Relaxed structures from a DFT study of an adlayer of NH2 on Al-terminated θ-CuAl2(001)

They can include metastable forms and reference structures, such as a clean host or a free molecule. Learned potentials proposed many of the starting structures, and made any amorphous part.

A slab (Al64Cu24H36N18), relaxed in rev-vdW-DF2 with the first 48 atoms held:
142
Lattice="12.0884 0 0 0 12.0884 0 0 0 25" pbc="T T F"
Al 3.979 0.957 6
Al 10.023 0.957 6
Al 0.957 2.065 6
Al 7.001 2.065 6
Al 5.088 3.979 6
Al 11.132 3.979 6
Al 2.065 5.088 6
Al 8.11 5.088 6
Al 3.979 7.001 6
Al 10.023 7.001 6
Al 0.957 8.11 6
Al 7.001 8.11 6
Al 5.088 10.023 6
Al 11.132 10.023 6
Al 2.065 11.132 6
Al 8.11 11.132 6
Cu 0 0 7.218
Cu 6.044 0 7.218
Cu 3.022 3.022 7.218
Cu 9.066 3.022 7.218
Cu 0 6.044 7.218
Cu 6.044 6.044 7.218
Cu 3.022 9.066 7.218
Cu 9.066 9.066 7.218
Al 2.065 0.957 8.435
Al 8.11 0.957 8.435
Al 5.088 2.065 8.435
Al 11.132 2.065 8.435
Al 0.957 3.979 8.435
Al 7.001 3.979 8.435
Al 3.979 5.088 8.435
Al 10.023 5.088 8.435
Al 2.065 7.001 8.435
Al 8.11 7.001 8.435
Al 5.088 8.11 8.435
Al 11.132 8.11 8.435
Al 0.957 10.023 8.435
Al 7.001 10.023 8.435
Al 3.979 11.132 8.435
Al 10.023 11.132 8.435
Cu 0 0 9.653
Cu 6.044 0 9.653
Cu 3.022 3.022 9.653
Cu 9.066 3.022 9.653
Cu 0 6.044 9.653
Cu 6.044 6.044 9.653
Cu 3.022 9.066 9.653
Cu 9.066 9.066 9.653
Al 0.85 2.21 10.694
Al 5.134 3.893 10.732
Al 6.94 8.14 10.745
Al 3.952 0.939 10.813
Al 7.029 2.082 10.842
Al 8.177 5.112 10.817
Al 2.068 5.184 10.756
Al 10.042 7.02 10.784
Al 4.065 7.147 10.849
Al 2.025 11.093 10.824
Al 8.16 11.192 10.797
Al 0.888 8.22 10.851
Al 11.016 10.15 10.948
Al 10.056 1.091 10.954
Al 5.054 10.069 10.968
Al 11.018 4.122 11.07
Cu 6.173 5.964 11.995
Cu 0.098 6.17 12.024
Cu 6.084 0.103 12.093
Cu 0.052 0.159 12.075
Cu 2.915 3.15 12.08
Cu 8.94 9.039 12.1
Cu 8.969 3.129 12.219
Cu 2.896 8.971 12.329
Al 3.907 5.287 12.74
Al 4.682 1.928 13.206
Al 0.735 10.103 13.155
Al 3.284 11.398 13.206
Al 0.892 4.313 13.313
H 5.215 7.284 13.347
Al 10.765 7.692 13.263
Al 7.944 1.221 13.351
Al 1.432 1.772 13.409
Al 6.911 4.221 13.375
Al 10.094 11.54 13.358
Al 7.575 7.659 13.513
Al 7.52 10.643 13.482
Al 10.935 2.205 13.642
Al 9.598 4.618 14.053
N 5.714 7.855 14.054
Al 4.753 9.474 14.199
N 11.644 9.055 14.3
N 5.624 3.131 14.368
N 4.138 0.562 14.491
N 3.507 5.931 14.537
Al 2.54 7.655 14.512
N 1.817 10.934 14.529
N 10.434 6.283 14.613
H 10.957 9.675 14.749
N 9.088 10.545 14.747
N 10.803 0.603 14.807
H 11.383 5.939 14.826
H 5.015 0.219 14.882
H 4.973 3.72 14.902
H 2.82 5.255 14.938
H 5.658 7.306 14.919
H 6.184 2.555 15.039
N 7.902 4.753 14.989
H 9.057 9.545 14.97
N 6.28 10.334 15.025
H 1.569 11.809 15.032
H 11.706 0.255 15.145
H 0.166 8.704 15.066
N 10.526 3.404 15.207
N 1.07 4.609 15.194
H 4.33 5.932 15.151
H 3.492 0.753 15.268
N 7.694 1.428 15.264
N 1.619 1.582 15.34
H 2.087 10.267 15.255
H 7.77 5.712 15.357
N 7.975 7.676 15.409
H 11.41 3.826 15.547
H 9.997 6.509 15.516
H 10.19 0.708 15.625
H 6.769 9.674 15.647
H 9.019 11.062 15.632
H 6.152 11.192 15.568
H 2.362 2.165 15.739
H 1.182 5.487 15.705
N 3.765 8.745 15.725
H 7.577 0.583 15.831
H 8.336 2.025 15.792
H 1.345 3.831 15.795
H 7.804 4.092 15.767
H 0.769 1.825 15.858
N 1.302 7.574 15.941
H 8.863 7.804 15.894
H 10.016 3.02 16.008
H 0.392 7.125 16.029
H 7.247 7.73 16.127
H 3.228 9.369 16.335
H 4.351 8.194 16.364
H 1.698 7.652 16.88

A slab (Al64Cu24H38N19), relaxed in rev-vdW-DF2 with the first 48 atoms held:
145
Lattice="12.0884 0 0 0 12.0884 0 0 0 25" pbc="T T F"
Al 3.979 0.957 6
Al 10.023 0.957 6
Al 0.957 2.065 6
Al 7.001 2.065 6
Al 5.088 3.979 6
Al 11.132 3.979 6
Al 2.065 5.088 6
Al 8.11 5.088 6
Al 3.979 7.001 6
Al 10.023 7.001 6
Al 0.957 8.11 6
Al 7.001 8.11 6
Al 5.088 10.023 6
Al 11.132 10.023 6
Al 2.065 11.132 6
Al 8.11 11.132 6
Cu 0 0 7.218
Cu 6.044 0 7.218
Cu 3.022 3.022 7.218
Cu 9.066 3.022 7.218
Cu 0 6.044 7.218
Cu 6.044 6.044 7.218
Cu 3.022 9.066 7.218
Cu 9.066 9.066 7.218
Al 2.065 0.957 8.435
Al 8.11 0.957 8.435
Al 5.088 2.065 8.435
Al 11.132 2.065 8.435
Al 0.957 3.979 8.435
Al 7.001 3.979 8.435
Al 3.979 5.088 8.435
Al 10.023 5.088 8.435
Al 2.065 7.001 8.435
Al 8.11 7.001 8.435
Al 5.088 8.11 8.435
Al 11.132 8.11 8.435
Al 0.957 10.023 8.435
Al 7.001 10.023 8.435
Al 3.979 11.132 8.435
Al 10.023 11.132 8.435
Cu 0 0 9.653
Cu 6.044 0 9.653
Cu 3.022 3.022 9.653
Cu 9.066 3.022 9.653
Cu 0 6.044 9.653
Cu 6.044 6.044 9.653
Cu 3.022 9.066 9.653
Cu 9.066 9.066 9.653
Al 6.962 2.148 10.711
Al 6.901 8.172 10.71
Al 5.155 10.138 10.737
Al 3.935 0.972 10.849
Al 5.021 3.967 10.85
Al 2.055 5.071 10.794
Al 3.932 6.927 10.777
Al 9.974 6.967 10.769
Al 11.165 9.825 10.77
Al 2.09 11.059 10.826
Al 8.095 11.241 10.765
Al 10.153 1.054 10.943
Al 0.927 2.013 10.933
Al 11.111 3.958 10.881
Al 8.057 5.103 10.924
Al 1.096 8.02 10.964
Cu 6.01 0.213 12.041
Cu 3.345 9.078 11.972
Cu 8.964 3.03 12.09
Cu 8.82 9.146 12.136
Cu 0.036 11.639 12.109
Cu 3.011 2.929 12.185
Cu 5.874 5.935 12.159
Cu 12.04 6.052 12.17
Al 9.749 11.295 12.854
Al 7.653 7.212 13.114
Al 1.986 0.685 13.189
Al 1.157 4.105 13.18
Al 10.398 7.593 13.323
Al 4.904 7.872 13.262
Al 4.583 10.795 13.286
Al 7.557 1.476 13.406
Al 7.054 4.105 13.396
Al 10.324 4.549 13.412
Al 4.97 2.091 13.457
Al 11.158 1.618 13.594
Al 4.128 4.839 13.606
H 2.452 8.977 13.805
Al 1.079 6.962 14.109
Al 0.216 10.14 14.162
N 2.768 6.115 14.27
N 3.155 11.622 14.265
N 1.603 8.81 14.392
Al 7.771 9.829 14.418
N 10.118 0.224 14.461
N 0.759 1.302 14.529
N 9.883 6.079 14.49
H 3.383 6.89 14.599
N 10.612 3.149 14.727
N 10.927 8.872 14.656
N 5.942 10.49 14.692
H 2.602 10.954 14.809
H 3.638 0.207 14.935
H 8.936 5.803 14.878
N 7.576 7.953 14.914
H 9.345 0.666 15
H 0.995 2.168 15.052
N 1.289 3.89 15.076
N 7.545 4.726 15.125
H 10.119 9.354 15.118
H 6.051 11.441 15.075
H 10.749 11.85 15.146
H 0.512 0.57 15.216
H 9.724 2.866 15.167
H 2.574 5.629 15.151
N 4.795 7.833 15.168
N 7.744 1.395 15.307
N 4.571 1.603 15.268
H 10.514 6.171 15.297
H 2.245 3.648 15.359
N 4.629 4.675 15.448
H 6.681 7.798 15.406
H 11.366 8.307 15.418
H 1.895 8.914 15.375
H 11.317 3.304 15.461
H 8.352 7.66 15.515
H 5.593 9.905 15.466
H 6.746 5.132 15.624
H 5.215 3.89 15.731
H 0.995 4.665 15.673
H 4.922 6.931 15.651
H 4.172 8.423 15.723
H 3.897 2.2 15.752
H 7.342 2.193 15.805
H 8.034 4.106 15.777
H 7.557 0.552 15.859
H 5.389 1.52 15.876
N 0.421 6.797 15.913
N 0.272 10.916 15.915
N 8.662 10.27 16.005
H 3.933 4.794 16.191
H 9.075 11.153 16.291
H 12.056 6.013 16.383
H 1.098 11.297 16.381
H 0.969 7.27 16.637
H 11.849 10.379 16.621
H 8.328 9.787 16.842

A slab (Al64Cu24H38N19), relaxed in rev-vdW-DF2 with the first 48 atoms held:
145
Lattice="12.0884 0 0 0 12.0884 0 0 0 25" pbc="T T F"
Al 3.979 0.957 6
Al 10.023 0.957 6
Al 0.957 2.065 6
Al 7.001 2.065 6
Al 5.088 3.979 6
Al 11.132 3.979 6
Al 2.065 5.088 6
Al 8.11 5.088 6
Al 3.979 7.001 6
Al 10.023 7.001 6
Al 0.957 8.11 6
Al 7.001 8.11 6
Al 5.088 10.023 6
Al 11.132 10.023 6
Al 2.065 11.132 6
Al 8.11 11.132 6
Cu 0 0 7.218
Cu 6.044 0 7.218
Cu 3.022 3.022 7.218
Cu 9.066 3.022 7.218
Cu 0 6.044 7.218
Cu 6.044 6.044 7.218
Cu 3.022 9.066 7.218
Cu 9.066 9.066 7.218
Al 2.065 0.957 8.435
Al 8.11 0.957 8.435
Al 5.088 2.065 8.435
Al 11.132 2.065 8.435
Al 0.957 3.979 8.435
Al 7.001 3.979 8.435
Al 3.979 5.088 8.435
Al 10.023 5.088 8.435
Al 2.065 7.001 8.435
Al 8.11 7.001 8.435
Al 5.088 8.11 8.435
Al 11.132 8.11 8.435
Al 0.957 10.023 8.435
Al 7.001 10.023 8.435
Al 3.979 11.132 8.435
Al 10.023 11.132 8.435
Cu 0 0 9.653
Cu 6.044 0 9.653
Cu 3.022 3.022 9.653
Cu 9.066 3.022 9.653
Cu 0 6.044 9.653
Cu 6.044 6.044 9.653
Cu 3.022 9.066 9.653
Cu 9.066 9.066 9.653
Al 6.963 2.155 10.717
Al 3.937 6.919 10.73
Al 6.907 8.172 10.707
Al 5.153 10.134 10.737
Al 5.019 3.971 10.829
Al 2.022 5.038 10.775
Al 9.982 6.981 10.785
Al 11.147 9.84 10.777
Al 2.088 11.057 10.831
Al 8.107 11.251 10.761
Al 3.936 0.977 10.855
Al 0.93 2.027 10.894
Al 11.119 3.973 10.871
Al 8.068 5.112 10.923
Al 10.168 1.069 10.95
Al 1.079 8.032 10.951
Cu 6.018 0.205 12.045
Cu 3.34 9.06 11.97
Cu 8.993 3.048 12.107
Cu 5.896 5.941 12.149
Cu 0.031 11.644 12.119
Cu 2.993 2.938 12.191
Cu 12.041 6.057 12.206
Cu 8.807 9.172 12.157
Al 9.735 11.332 12.883
H 2.856 6.66 13.039
Al 7.63 7.247 13.129
Al 1.99 0.723 13.16
Al 4.874 7.846 13.284
Al 4.557 10.793 13.278
Al 7.604 1.448 13.393
Al 4.992 2.058 13.44
Al 7.086 4.102 13.404
Al 1.515 4.423 13.434
Al 10.366 4.62 13.404
Al 10.373 7.631 13.354
Al 11.152 1.668 13.588
Al 4.294 4.719 13.582
H 2.423 8.962 13.814
N 2.655 6.08 13.889
Al 0.959 7.022 14.218
Al 0.209 10.178 14.185
N 3.139 11.651 14.25
N 1.59 8.828 14.434
Al 7.716 9.846 14.428
N 10.136 0.279 14.485
N 0.776 1.387 14.487
N 9.858 6.114 14.52
N 10.717 3.236 14.703
H 3.21 6.497 14.664
N 10.912 8.913 14.702
N 5.875 10.466 14.714
H 2.578 10.989 14.794
H 3.631 0.218 14.926
H 8.912 5.823 14.892
N 7.504 7.968 14.936
H 9.36 0.718 15.027
H 1.012 2.247 15.013
H 10.089 9.401 15.136
H 5.949 11.399 15.145
H 0.535 0.669 15.19
H 9.857 2.996 15.214
N 7.512 4.716 15.15
N 4.668 7.752 15.159
H 10.777 11.913 15.166
N 7.742 1.411 15.299
N 4.588 1.621 15.263
N 1.401 3.954 15.288
H 10.48 6.181 15.339
H 11.483 3.418 15.374
H 6.602 7.796 15.41
H 1.913 8.963 15.403
H 5.51 9.836 15.445
H 2.293 3.52 15.547
N 4.526 4.791 15.466
H 11.321 8.375 15.491
H 6.725 5.153 15.639
H 4.816 6.847 15.636
H 8.269 7.672 15.55
H 3.889 2.209 15.721
H 4.017 8.323 15.701
H 7.496 0.582 15.848
H 7.352 2.232 15.767
H 8.001 4.117 15.821
H 5.404 1.598 15.879
H 5.08 4.034 15.867
H 1.343 4.795 15.87
N 0.294 10.982 15.921
H 3.681 4.869 16.039
N 0.464 6.79 16.012
N 8.629 10.296 15.998
H 9.026 11.193 16.263
H 1.12 11.384 16.367
H 0.036 5.984 16.465
H 11.869 10.478 16.649
H 0.92 7.339 16.743
H 8.289 9.836 16.846

A slab (Al64Cu24H38N19), relaxed in rev-vdW-DF2 with the first 48 atoms held:
145
Lattice="12.0884 0 0 0 12.0884 0 0 0 25" pbc="T T F"
Al 3.979 0.957 6
Al 10.023 0.957 6
Al 0.957 2.065 6
Al 7.001 2.065 6
Al 5.088 3.979 6
Al 11.132 3.979 6
Al 2.065 5.088 6
Al 8.11 5.088 6
Al 3.979 7.001 6
Al 10.023 7.001 6
Al 0.957 8.11 6
Al 7.001 8.11 6
Al 5.088 10.023 6
Al 11.132 10.023 6
Al 2.065 11.132 6
Al 8.11 11.132 6
Cu 0 0 7.218
Cu 6.044 0 7.218
Cu 3.022 3.022 7.218
Cu 9.066 3.022 7.218
Cu 0 6.044 7.218
Cu 6.044 6.044 7.218
Cu 3.022 9.066 7.218
Cu 9.066 9.066 7.218
Al 2.065 0.957 8.435
Al 8.11 0.957 8.435
Al 5.088 2.065 8.435
Al 11.132 2.065 8.435
Al 0.957 3.979 8.435
Al 7.001 3.979 8.435
Al 3.979 5.088 8.435
Al 10.023 5.088 8.435
Al 2.065 7.001 8.435
Al 8.11 7.001 8.435
Al 5.088 8.11 8.435
Al 11.132 8.11 8.435
Al 0.957 10.023 8.435
Al 7.001 10.023 8.435
Al 3.979 11.132 8.435
Al 10.023 11.132 8.435
Cu 0 0 9.653
Cu 6.044 0 9.653
Cu 3.022 3.022 9.653
Cu 9.066 3.022 9.653
Cu 0 6.044 9.653
Cu 6.044 6.044 9.653
Cu 3.022 9.066 9.653
Cu 9.066 9.066 9.653
Al 6.934 2.165 10.721
Al 2.075 5.126 10.742
Al 6.96 8.091 10.722
Al 0.909 2.093 10.77
Al 4.033 7.026 10.822
Al 9.996 6.968 10.763
Al 11.116 9.864 10.787
Al 5.194 10.088 10.779
Al 3.903 0.996 10.886
Al 11.104 4.004 10.89
Al 5.016 4.068 10.897
Al 8.058 5.092 10.94
Al 1.069 8.075 10.903
Al 2.025 11.079 10.883
Al 8.079 11.182 10.888
Al 10.111 1.017 10.978
Cu 8.927 9.021 12.015
Cu 3.26 9.142 11.968
Cu 5.972 0.183 12.082
Cu 9.02 3.031 12.14
Cu 2.921 3.089 12.145
Cu 11.977 11.679 12.144
Cu 5.996 6.128 12.207
Cu 12.035 6.177 12.208
H 2.836 6.836 12.994
Al 1.675 1.027 13.129
Al 4.071 11.066 13.22
Al 9.555 11.192 13.22
Al 4.918 2.194 13.333
Al 7.485 1.554 13.423
Al 7.028 4.19 13.403
Al 1.472 4.608 13.414
Al 10.355 4.747 13.401
Al 10.375 7.739 13.399
Al 4.957 8.201 13.366
Al 7.468 7.717 13.487
Al 6.713 10.385 13.497
Al 4.234 4.912 13.564
Al 10.755 1.931 13.723
N 2.665 6.256 13.849
H 2.325 9.184 13.756
Al 0.995 7.166 14.285
Al 0.146 10.342 14.252
N 2.785 12.034 14.25
N 0.463 1.742 14.396
N 1.532 9.012 14.423
N 9.919 6.231 14.539
N 10.068 0.405 14.581
H 3.26 6.731 14.604
N 8.263 10.543 14.631
N 10.88 9.033 14.797
N 5.286 10.815 14.781
H 3.384 0.569 14.867
H 0.845 2.619 14.86
N 10.383 3.445 14.871
H 2.277 11.404 14.878
H 9.017 5.996 14.976
H 8.227 9.586 15.038
H 9.223 0.649 15.142
H 9.994 9.479 15.068
H 10.771 0.013 15.241
H 0.326 1.058 15.153
N 4.475 1.854 15.163
H 9.414 3.622 15.198
N 1.294 4.181 15.235
N 7.502 4.564 15.2
N 4.429 7.885 15.191
N 7.567 1.323 15.312
H 10.615 6.249 15.309
H 5.276 11.725 15.263
N 4.26 4.745 15.439
N 7.625 7.751 15.373
H 1.916 9.148 15.369
H 8.125 11.213 15.398
H 3.764 2.516 15.497
H 7.176 5.485 15.523
H 5.072 10.08 15.463
H 11.199 8.517 15.632
H 11.004 3.549 15.68
H 2.195 4.329 15.716
H 3.851 8.514 15.749
H 6.829 0.821 15.806
H 5.285 1.999 15.772
H 5.033 4.221 15.844
H 0.528 4.531 15.805
H 5.106 7.439 15.812
H 7.874 2.095 15.906
H 7.12 3.882 15.862
H 4.225 5.641 15.933
H 6.868 8.136 15.938
H 8.399 7.494 15.983
N 0.26 11.178 15.961
N 0.502 6.981 16.087
H 0.999 11.755 16.363
H 0.809 6.164 16.609
H 0.686 7.784 16.695
H 11.905 10.681 16.738

A slab (Al64Cu24H38N19), relaxed in rev-vdW-DF2 with the first 48 atoms held:
145
Lattice="12.0884 0 0 0 12.0884 0 0 0 25" pbc="T T F"
Al 3.979 0.957 6
Al 10.023 0.957 6
Al 0.957 2.065 6
Al 7.001 2.065 6
Al 5.088 3.979 6
Al 11.132 3.979 6
Al 2.065 5.088 6
Al 8.11 5.088 6
Al 3.979 7.001 6
Al 10.023 7.001 6
Al 0.957 8.11 6
Al 7.001 8.11 6
Al 5.088 10.023 6
Al 11.132 10.023 6
Al 2.065 11.132 6
Al 8.11 11.132 6
Cu 0 0 7.218
Cu 6.044 0 7.218
Cu 3.022 3.022 7.218
Cu 9.066 3.022 7.218
Cu 0 6.044 7.218
Cu 6.044 6.044 7.218
Cu 3.022 9.066 7.218
Cu 9.066 9.066 7.218
Al 2.065 0.957 8.435
Al 8.11 0.957 8.435
Al 5.088 2.065 8.435
Al 11.132 2.065 8.435
Al 0.957 3.979 8.435
Al 7.001 3.979 8.435
Al 3.979 5.088 8.435
Al 10.023 5.088 8.435
Al 2.065 7.001 8.435
Al 8.11 7.001 8.435
Al 5.088 8.11 8.435
Al 11.132 8.11 8.435
Al 0.957 10.023 8.435
Al 7.001 10.023 8.435
Al 3.979 11.132 8.435
Al 10.023 11.132 8.435
Cu 0 0 9.653
Cu 6.044 0 9.653
Cu 3.022 3.022 9.653
Cu 9.066 3.022 9.653
Cu 0 6.044 9.653
Cu 6.044 6.044 9.653
Cu 3.022 9.066 9.653
Cu 9.066 9.066 9.653
Al 6.909 2.165 10.722
Al 2.122 5.176 10.74
Al 9.97 6.953 10.74
Al 6.966 8.089 10.725
Al 0.893 2.052 10.826
Al 4.057 7.053 10.819
Al 11.106 9.896 10.829
Al 5.196 10.083 10.778
Al 3.904 0.974 10.87
Al 11.078 3.991 10.9
Al 5 4.084 10.93
Al 1.051 8.098 10.874
Al 2.023 11.072 10.881
Al 8.079 11.175 10.903
Al 10.108 1.002 10.997
Al 8.033 5.076 10.965
Cu 8.95 8.995 12.017
Cu 3.261 9.155 11.979
Cu 5.957 0.165 12.075
Cu 2.921 3.02 12.139
Cu 8.951 2.993 12.122
Cu 11.988 6.222 12.143
Cu 5.981 6.125 12.216
Cu 12.015 11.714 12.179
Al 0.976 4.185 12.974
H 2.793 6.932 12.953
Al 1.674 1.023 13.216
Al 9.597 11.147 13.232
Al 4.085 11.037 13.251
Al 7.466 1.524 13.42
Al 4.898 2.164 13.36
Al 6.907 4.163 13.421
Al 10.205 4.695 13.376
Al 10.421 7.689 13.402
Al 4.989 8.23 13.39
Al 7.491 7.706 13.476
Al 6.742 10.399 13.503
Al 4 4.875 13.575
Al 10.823 1.91 13.726
H 2.232 8.875 13.741
N 2.811 6.371 13.822
Al 0.191 10.185 14.249
N 2.792 11.989 14.284
N 1.461 8.748 14.432
N 9.874 6.188 14.528
Al 1.058 6.707 14.501
H 3.411 6.939 14.468
N 10.13 0.373 14.569
N 0.521 1.753 14.586
N 8.295 10.53 14.636
N 1.025 4.673 14.849
N 10.873 8.96 14.807
N 5.317 10.805 14.787
H 3.389 0.495 14.925
N 10.265 3.383 14.865
H 2.284 11.32 14.871
H 8.955 6.073 14.971
H 8.236 9.571 15.034
H 9.294 0.64 15.135
H 0.899 2.577 15.063
H 9.264 3.495 15.125
H 10.003 9.4 15.124
N 4.489 1.801 15.195
N 7.378 4.486 15.224
H 10.831 12.05 15.217
H 0.367 1.028 15.306
N 7.601 1.286 15.302
H 1.914 4.465 15.349
H 10.554 6.17 15.308
N 4.651 8.023 15.271
H 1.908 8.933 15.343
H 5.297 11.703 15.288
H 0.241 4.414 15.449
N 7.638 7.708 15.359
H 5.145 10.03 15.444
H 8.177 11.196 15.409
N 4.001 4.659 15.453
H 7.195 5.448 15.541
H 3.776 2.448 15.552
H 11.248 8.414 15.603
H 10.783 3.517 15.743
H 6.896 0.735 15.791
H 5.308 1.928 15.795
H 5.062 7.23 15.769
H 3.85 8.357 15.811
H 7.807 2.108 15.873
H 6.877 3.875 15.876
H 4.747 4.145 15.917
H 6.833 8.05 15.887
N 0.308 11.082 15.94
H 3.874 5.528 15.98
H 8.438 7.589 15.979
N 0.496 6.948 16.278
H 1.111 11.556 16.357
H 11.933 10.584 16.705
H 0.678 7.791 16.824
H 0.474 6.165 16.932

A slab (Al64Cu24H40N20), relaxed in rev-vdW-DF2 with the first 48 atoms held:
148
Lattice="12.0884 0 0 0 12.0884 0 0 0 25" pbc="T T F"
Al 3.979 0.957 6
Al 10.023 0.957 6
Al 0.957 2.065 6
Al 7.001 2.065 6
Al 5.088 3.979 6
Al 11.132 3.979 6
Al 2.065 5.088 6
Al 8.11 5.088 6
Al 3.979 7.001 6
Al 10.023 7.001 6
Al 0.957 8.11 6
Al 7.001 8.11 6
Al 5.088 10.023 6
Al 11.132 10.023 6
Al 2.065 11.132 6
Al 8.11 11.132 6
Cu 0 0 7.218
Cu 6.044 0 7.218
Cu 3.022 3.022 7.218
Cu 9.066 3.022 7.218
Cu 0 6.044 7.218
Cu 6.044 6.044 7.218
Cu 3.022 9.066 7.218
Cu 9.066 9.066 7.218
Al 2.065 0.957 8.435
Al 8.11 0.957 8.435
Al 5.088 2.065 8.435
Al 11.132 2.065 8.435
Al 0.957 3.979 8.435
Al 7.001 3.979 8.435
Al 3.979 5.088 8.435
Al 10.023 5.088 8.435
Al 2.065 7.001 8.435
Al 8.11 7.001 8.435
Al 5.088 8.11 8.435
Al 11.132 8.11 8.435
Al 0.957 10.023 8.435
Al 7.001 10.023 8.435
Al 3.979 11.132 8.435
Al 10.023 11.132 8.435
Cu 0 0 9.653
Cu 6.044 0 9.653
Cu 3.022 3.022 9.653
Cu 9.066 3.022 9.653
Cu 0 6.044 9.653
Cu 6.044 6.044 9.653
Cu 3.022 9.066 9.653
Cu 9.066 9.066 9.653
Al 6.919 2.184 10.695
Al 3.918 6.926 10.712
Al 5.235 10.038 10.714
Al 5.012 4.029 10.757
Al 11.186 4.008 10.843
Al 2.02 5.031 10.819
Al 8.095 5.137 10.818
Al 10.043 7.025 10.829
Al 7.012 7.98 10.802
Al 3.953 0.965 10.866
Al 0.976 2.058 10.889
Al 1.006 8.137 10.903
Al 11.067 9.947 10.889
Al 2.054 11.07 10.873
Al 8.156 11.144 10.886
Al 10.216 1.109 11.032
Cu 6.01 0.155 12.032
Cu 5.992 5.94 12.03
Cu 3.267 9.124 11.954
Cu 9.066 3.241 12.105
Cu 3.13 3.007 12.187
Cu 0.143 6.152 12.224
Cu 8.8 8.889 12.24
Cu 0.04 11.792 12.178
Al 5.194 8.093 12.831
Al 8.066 1.195 12.856
Al 2.065 0.892 13.147
H 3.212 6.814 13.221
Al 4.393 10.881 13.248
Al 10.489 4.808 13.35
Al 9.9 11.366 13.266
Al 10.597 7.758 13.399
Al 7.163 10.489 13.407
Al 4.936 4.306 13.511
Al 11.387 1.884 13.585
Al 2.001 4.655 13.579
Al 5.637 1.858 13.936
H 2.606 9.235 13.881
Al 7.678 4.062 13.955
N 2.755 6.381 14.046
Al 1.145 7.323 14.26
Al 7.504 7.688 14.294
Al 0.386 10.441 14.267
N 3.127 11.84 14.284
N 0.979 1.622 14.512
N 1.772 9.126 14.506
N 10.352 0.679 14.641
N 11.016 3.49 14.605
N 10.242 6.271 14.627
N 7.362 1.232 14.659
N 5.537 7.829 14.717
N 11.133 9.102 14.749
N 8.66 10.698 14.657
N 7.448 5.827 14.751
H 3.423 6.411 14.819
N 5.702 10.662 14.756
H 2.574 11.208 14.868
H 3.661 0.351 14.964
H 1.244 2.52 14.953
H 6.445 5.716 14.996
H 10.246 9.559 15.004
H 7.236 0.327 15.112
H 9.577 1.118 15.149
H 5.229 6.9 15.061
H 10.228 3.227 15.213
H 11.838 3.708 15.197
H 11.062 6.126 15.239
H 9.432 6.279 15.244
H 8.541 9.79 15.19
H 5.607 11.578 15.218
H 0.748 0.969 15.273
H 7.848 1.877 15.324
H 10.975 0.259 15.362
N 1.641 4.171 15.384
N 4.779 4.904 15.365
H 5.118 8.51 15.353
H 8.642 11.4 15.404
H 2.097 9.176 15.483
H 5.709 9.997 15.534
N 4.743 1.59 15.601
H 11.503 8.693 15.618
H 7.857 5.76 15.694
H 3.937 2.186 15.803
N 8.239 3.45 15.793
H 3.83 4.877 15.751
H 2.349 3.68 15.933
H 1.26 4.94 15.95
H 5.316 4.275 15.973
N 8.178 8.313 15.978
N 0.411 11.242 16.009
N 0.71 6.89 16.065
H 8.886 4.091 16.267
H 5.345 1.606 16.429
H 7.442 3.389 16.442
H 9.085 8.046 16.364
H 1.243 11.626 16.462
H 12.023 7.207 16.648
H 1.525 6.858 16.686
H 7.504 8.295 16.747
H 12.011 10.705 16.731
